Relaxed structures: Ir2In2B

In Ir2In2B, a fraction x of the B atoms was replaced by Al. Every composition used one cell of 10 atoms with 2 of these sites, and the atoms and the lattice relaxed.

Ir2In2B (C2/m), relaxed in r2SCAN (our DFT code):
{"group": "C2/m", "cell": {"a": 6.509, "b": 8.575, "c": 3.321, "beta": 120.66}, "sites": [["B", "2c", 0, 0, 0.5], ["In", "4g", 0, 0.2966, 0], ["Ir", "4i", 0.2362, 0, 0.2353]]}

Ir2In2B (C2/m), relaxed in PBEsol (our DFT code):
{"group": "C2/m", "cell": {"a": 6.461, "b": 8.55, "c": 3.302, "beta": 120.71}, "sites": [["B", "2c", 0, 0, 0.5], ["In", "4g", 0, 0.2943, 0], ["Ir", "4i", 0.2387, 0, 0.2381]]}

Ir2In2B (C2/m), relaxed in N12 (VASP):
{"group": "C2/m", "cell": {"a": 6.434, "b": 8.585, "c": 3.273, "beta": 120.57}, "sites": [["B", "2c", 0, 0, 0.5], ["In", "4g", 0, 0.2906, 0], ["Ir", "4i", 0.242, 0, 0.2414]]}

Ir2In2B (C2/m), relaxed in HSE06 (our DFT code):
{"group": "C2/m", "cell": {"a": 6.479, "b": 8.596, "c": 3.288, "beta": 120.44}, "sites": [["B", "2c", 0, 0, 0.5], ["In", "4g", 0, 0.295, 0], ["Ir", "4i", 0.2368, 0, 0.2369]]}

Ir2In2B (C2/m), relaxed in HSE12s+SOC (our DFT code):
{"group": "C2/m", "cell": {"a": 6.454, "b": 8.588, "c": 3.281, "beta": 120.45}, "sites": [["B", "2c", 0, 0, 0.5], ["In", "4g", 0, 0.2944, 0], ["Ir", "4i", 0.2375, 0, 0.2376]]}

Ir4In4AlB (C2/m), relaxed in PBEsol (our DFT code):
{"group": "C2/m", "cell": {"a": 6.625, "b": 8.245, "c": 6.633, "beta": 113.83}, "sites": [["Al", "2d", 0, 0.5, 0.5], ["B", "2a", 0, 0, 0], ["In", "8j", 0.2261, 0.2984, 0.2538], ["Ir", "4i", 0.0894, 0, 0.3428], ["Ir", "4i", 0.1588, 0.5, 0.9054]]}

Ir4In4AlB (C2/m), relaxed in N12 (VASP):
{"group": "C2/m", "cell": {"a": 6.598, "b": 8.286, "c": 6.612, "beta": 114.15}, "sites": [["Al", "2d", 0, 0.5, 0.5], ["B", "2a", 0, 0, 0], ["In", "8j", 0.2257, 0.2956, 0.2527], ["Ir", "4i", 0.0896, 0, 0.3448], ["Ir", "4i", 0.1581, 0.5, 0.9063]]}

Ir4In4AlB (C2/m), relaxed in HSE06 (our DFT code):
{"group": "C2/m", "cell": {"a": 6.652, "b": 8.259, "c": 6.665, "beta": 114.35}, "sites": [["Al", "2d", 0, 0.5, 0.5], ["B", "2a", 0, 0, 0], ["In", "8j", 0.2267, 0.2999, 0.2544], ["Ir", "4i", 0.0899, 0, 0.3402], ["Ir", "4i", 0.1601, 0.5, 0.9049]]}

Ir4In4AlB (C2/m), relaxed in HSE12s+SOC (our DFT code):
{"group": "C2/m", "cell": {"a": 6.631, "b": 8.252, "c": 6.646, "beta": 114.24}, "sites": [["Al", "2d", 0, 0.5, 0.5], ["B", "2a", 0, 0, 0], ["In", "8j", 0.2265, 0.2999, 0.2546], ["Ir", "4i", 0.0896, 0, 0.34], ["Ir", "4i", 0.1604, 0.5, 0.9054]]}

Ir2In2Al (C2/m), relaxed in r2SCAN (our DFT code):
{"group": "C2/m", "cell": {"a": 6.833, "b": 8.094, "c": 3.917, "beta": 124.98}, "sites": [["Al", "2c", 0, 0, 0.5], ["In", "4g", 0, 0.2958, 0], ["Ir", "4i", 0.234, 0.5, 0.7341]]}

Ir2In2Al (C2/m), relaxed in PBEsol (our DFT code):
{"group": "C2/m", "cell": {"a": 6.812, "b": 8.023, "c": 3.926, "beta": 125.19}, "sites": [["Al", "2c", 0, 0, 0.5], ["In", "4g", 0, 0.2962, 0], ["Ir", "4i", 0.2337, 0.5, 0.7339]]}

Ir2In2Al (C2/m), relaxed in N12 (VASP):
{"group": "C2/m", "cell": {"a": 6.786, "b": 8.058, "c": 3.888, "beta": 124.95}, "sites": [["Al", "2c", 0, 0, 0.5], ["In", "4g", 0, 0.295, 0], ["Ir", "4i", 0.2339, 0.5, 0.734]]}

Ir2In2Al (C2/m), relaxed in HSE06 (our DFT code):
{"group": "C2/m", "cell": {"a": 6.813, "b": 8.11, "c": 3.88, "beta": 124.7}, "sites": [["Al", "2c", 0, 0, 0.5], ["In", "4g", 0, 0.2943, 0], ["Ir", "4i", 0.2335, 0.5, 0.7335]]}

Ir2In2Al (C2/m), relaxed in HSE12s+SOC (our DFT code):
{"group": "C2/m", "cell": {"a": 6.795, "b": 8.084, "c": 3.887, "beta": 124.88}, "sites": [["Al", "2c", 0, 0, 0.5], ["In", "4g", 0, 0.295, 0], ["Ir", "4i", 0.2339, 0.5, 0.734]]}
